Relaxed point defects in Ag2CdSiS4 (Pmn21)

Each is one defect in a periodic cell, named by the atoms that it adds and removes. Nearby atoms may have rearranged, and its site needn't be the most stable one. Unless it was free, the lattice is the bulk crystal's, which may come from another functional.

Ni in place of one Ag atom (Ag11Cd6NiS24Si6, charge +1, atomic moments summing to 1.8 μB), relaxed in r2SCAN:
48
Lattice="0 7.0444 -6.6069 7.648 0 -6.6069 -7.648 -7.0444 -6.6069" pbc="T T T"
Ag -2.028 -1.276 -16.528
S 3.748 2.144 -14.616
S -0.034 2.775 -14.118
S 0.158 -4.318 -14.009
S -1.69 -1.302 -14.031
S 1.77 -1.209 -14.027
Cd 3.815 4.398 -13.386
Cd -3.791 -2.588 -13.264
Si 0.068 -2.259 -13.285
Ag -1.837 1.205 -13.258
Ag 1.77 1.252 -13.171
S -7.622 -2.195 -11.156
S 0.012 -2.185 -11.17
S -5.558 1.281 -11.024
S -2.083 1.174 -10.756
S 3.787 4.25 -10.804
S -2.132 -5.852 -10.651
S -3.9 -2.833 -10.686
S 2.102 1.201 -10.683
S 5.552 1.224 -10.736
Cd -0.01 -4.467 -10.075
Si -3.807 2.276 -10.137
Cd -0.006 2.567 -10.066
Si -3.903 -4.844 -9.998
Si 3.828 2.279 -10.016
Ag -2.052 -1.255 -9.907
Ag 2.047 -1.233 -9.896
Ag -5.639 -1.04 -9.933
Ag 2.01 5.8 -9.836
S 3.857 2.226 -7.872
S -3.969 -4.957 -7.801
S 0.057 2.871 -7.489
S -1.723 -1.194 -7.409
S 1.743 -1.237 -7.405
S 5.903 -1.186 -7.382
S 1.765 5.957 -7.31
Ni -5.887 -5.838 -6.787
Cd -3.78 -2.587 -6.764
Si -0.001 -2.276 -6.728
Ag 1.811 1.212 -6.651
Ag -1.824 1.312 -6.66
Si -0.013 4.83 -6.674
Ag 5.889 1.265 -6.602
S 0.006 -2.222 -4.595
S -3.794 -2.77 -4.213
S 2.039 1.161 -4.12
Cd -0.019 2.563 -3.451
Ag -1.979 -1.207 -3.293

Ni in place of one Ag atom (Ag11Cd6NiS24Si6, charge +3, atomic moments summing to 3.3 μB), loosely relaxed in r2SCAN:
48
Lattice="0 7.0444 -6.6069 7.648 0 -6.6069 -7.648 -7.0444 -6.6069" pbc="T T T"
S 0.005 -2.172 -17.752
Ag -2.067 -1.334 -16.555
S 3.762 2.137 -14.592
S -0.005 2.768 -14.084
S 0.157 -4.333 -13.976
S -1.685 -1.29 -14.05
S 1.777 -1.208 -14.044
Cd 3.816 4.418 -13.394
Cd -3.776 -2.565 -13.281
Si 0.066 -2.255 -13.309
Ag -1.836 1.219 -13.25
Ag 1.802 1.24 -13.182
S 0.037 -2.205 -11.175
S -5.545 1.293 -11.031
S 3.741 4.241 -10.802
S -3.909 -2.836 -10.694
S -2.069 1.168 -10.744
S 2.078 1.203 -10.678
S 5.551 1.228 -10.732
S -2.145 -5.866 -10.645
Cd -0.033 -4.5 -10.056
Si -3.795 2.25 -10.119
Si -3.894 -4.85 -9.966
Ag -5.643 -1.056 -9.973
Si 3.82 2.256 -10.002
Cd -0.013 2.575 -10.038
Ag -2.035 -1.309 -9.948
Ag 2.036 -1.238 -9.943
Ag 2.001 5.82 -9.861
S 3.836 2.226 -7.864
S -3.96 -4.942 -7.765
S 0.042 2.865 -7.459
S -1.707 -1.188 -7.438
S 1.755 -1.212 -7.426
S 5.892 -1.178 -7.39
S 1.772 5.942 -7.319
Ni -5.856 -5.839 -6.773
Cd -3.778 -2.561 -6.767
Si 0.014 -2.256 -6.752
Ag 1.81 1.226 -6.651
Ag -1.825 1.321 -6.666
Si -0.022 4.859 -6.678
Ag 5.855 1.282 -6.595
S 0.023 -2.188 -4.599
S -3.783 -2.769 -4.188
S 2.031 1.188 -4.112
Cd -0.026 2.569 -3.401
Ag -1.968 -1.25 -3.316

Ni in place of one Ag atom (Ag11Cd6NiS24Si6, charge -1), loosely relaxed in r2SCAN:
48
Lattice="0 7.0444 -6.6069 7.648 0 -6.6069 -7.648 -7.0444 -6.6069" pbc="T T T"
Ag -1.998 -1.295 -16.572
S 3.733 2.152 -14.562
S -1.749 -1.33 -14.064
S 1.704 -1.193 -14.102
S -0.026 2.774 -14.149
S 0.239 -4.347 -13.991
S 5.908 5.812 -13.961
Si 0.023 -2.311 -13.363
Cd 3.785 4.425 -13.409
Cd -3.893 -2.599 -13.311
Ag -1.736 1.116 -13.212
Ag 1.706 1.197 -13.197
S -0.042 -2.166 -11.226
S -5.522 1.381 -11.068
S 3.782 4.225 -10.82
S -2.089 -5.873 -10.732
S -3.903 -2.858 -10.74
S -2.094 1.17 -10.711
S 2.107 1.175 -10.707
S 5.585 1.229 -10.734
Cd 0.025 -4.474 -10.135
Ag -5.642 -0.971 -10.056
Si -3.829 2.293 -10.091
Cd -0.007 2.537 -10.057
Si -3.847 -4.865 -10.003
Si 3.836 2.251 -10.036
Ag -2.095 -1.288 -9.867
Ag 1.995 -1.288 -9.928
Ag 2.016 5.808 -9.814
S -3.821 -5.119 -7.883
S 3.861 2.178 -7.902
S -0.057 2.758 -7.485
S -1.867 -1.335 -7.355
S 1.666 -1.227 -7.425
S 1.713 5.863 -7.345
Cd -4.057 -2.825 -6.67
Si -0.063 -2.302 -6.736
Ag -1.905 1.146 -6.66
Si 0.019 4.751 -6.715
Ni -5.522 -5.12 -6.564
Ag 1.797 1.238 -6.647
Ag 5.931 1.285 -6.627
S 0.04 -2.254 -4.604
S 0.039 4.774 -4.578
S -3.709 -2.721 -4.095
S 2.071 1.151 -4.15
Ag -1.865 -1.167 -3.251
Cd 0.043 2.555 -3.337

Ni in place of one Ag atom (Ag11Cd6NiS24Si6, atomic moments summing to 1 μB), loosely relaxed in r2SCAN:
48
Lattice="0 7.0444 -6.6069 7.648 0 -6.6069 -7.648 -7.0444 -6.6069" pbc="T T T"
Ag -2.023 -1.266 -16.516
S 3.777 2.163 -14.578
S -0.047 2.766 -14.1
S 0.202 -4.341 -14.009
S -1.697 -1.301 -14.02
S 1.761 -1.225 -13.997
Cd 3.839 4.425 -13.384
Cd -3.859 -2.54 -13.298
Si 0.053 -2.309 -13.296
Ag -1.893 1.196 -13.257
Ag 1.775 1.234 -13.199
S -0.002 -2.215 -11.17
S -5.561 1.245 -10.948
S 3.786 4.253 -10.804
S -2.12 -5.854 -10.673
S -3.889 -2.831 -10.72
S -2.089 1.174 -10.737
S 2.106 1.2 -10.691
S 5.57 1.235 -10.728
Cd 0.017 -4.501 -10.068
Si -3.837 2.253 -10.11
Cd -0.008 2.566 -10.068
Si -3.885 -4.837 -10.006
Si 3.833 2.279 -10.019
Ag -2.05 -1.263 -9.899
Ag 2.04 -1.25 -9.92
Ag -5.638 -1.079 -9.908
Ag 2.018 5.816 -9.809
S 3.859 2.243 -7.882
S -3.996 -4.978 -7.843
S 0.061 2.885 -7.499
S -1.739 -1.216 -7.394
S 1.735 -1.244 -7.418
S 5.911 -1.173 -7.384
S 1.748 6.023 -7.301
Cd -3.81 -2.66 -6.776
Ni -5.843 -5.76 -6.707
Si -0.005 -2.285 -6.725
Ag 1.81 1.219 -6.666
Ag -1.796 1.297 -6.65
Si 0.019 4.858 -6.686
Ag 5.902 1.299 -6.593
S 0.02 -2.215 -4.593
S 0.02 4.84 -4.557
S -3.787 -2.791 -4.208
S 2.057 1.166 -4.15
Cd 0.02 2.571 -3.39
Ag -1.982 -1.209 -3.292

Ni in place of one Ag atom (Ag11Cd6NiS24Si6, charge +2, atomic moments summing to 2.6 μB), loosely relaxed in r2SCAN:
48
Lattice="0 7.0444 -6.6069 7.648 0 -6.6069 -7.648 -7.0444 -6.6069" pbc="T T T"
S -0.002 -2.183 -17.761
Ag -2.07 -1.305 -16.543
S 3.757 2.134 -14.603
S -0.018 2.774 -14.095
S 0.153 -4.324 -13.987
S -1.695 -1.307 -14.041
S 1.778 -1.213 -14.05
Cd 3.824 4.4 -13.396
Cd -3.792 -2.582 -13.26
Si 0.072 -2.257 -13.309
Ag -1.824 1.19 -13.258
Ag 1.776 1.233 -13.175
S 0.037 -2.196 -11.184
S -5.546 1.294 -11.033
S 3.749 4.232 -10.806
S -3.886 -2.837 -10.679
S -2.062 1.172 -10.749
S 2.08 1.204 -10.673
S 5.559 1.228 -10.736
S -2.145 -5.858 -10.649
Cd -0.02 -4.483 -10.067
Si -3.793 2.25 -10.122
Si -3.905 -4.845 -9.974
Ag -5.646 -1.052 -9.97
Si 3.826 2.256 -10.004
Cd -0.013 2.584 -10.046
Ag -2.017 -1.279 -9.925
Ag 2.044 -1.24 -9.914
Ag 2.009 5.816 -9.852
S 3.839 2.226 -7.869
S -3.957 -4.954 -7.775
S 0.046 2.881 -7.476
S -1.726 -1.185 -7.415
S 1.761 -1.214 -7.402
S 5.893 -1.182 -7.389
S 1.778 5.949 -7.316
Ni -5.867 -5.84 -6.781
Cd -3.782 -2.58 -6.768
Si 0.008 -2.258 -6.76
Ag -1.82 1.317 -6.661
Si -0.014 4.854 -6.679
Ag 1.796 1.234 -6.646
Ag 5.852 1.277 -6.592
S 0.013 -2.181 -4.614
S -3.778 -2.776 -4.19
S 2.029 1.174 -4.115
Cd -0.02 2.572 -3.414
Ag -1.978 -1.229 -3.311
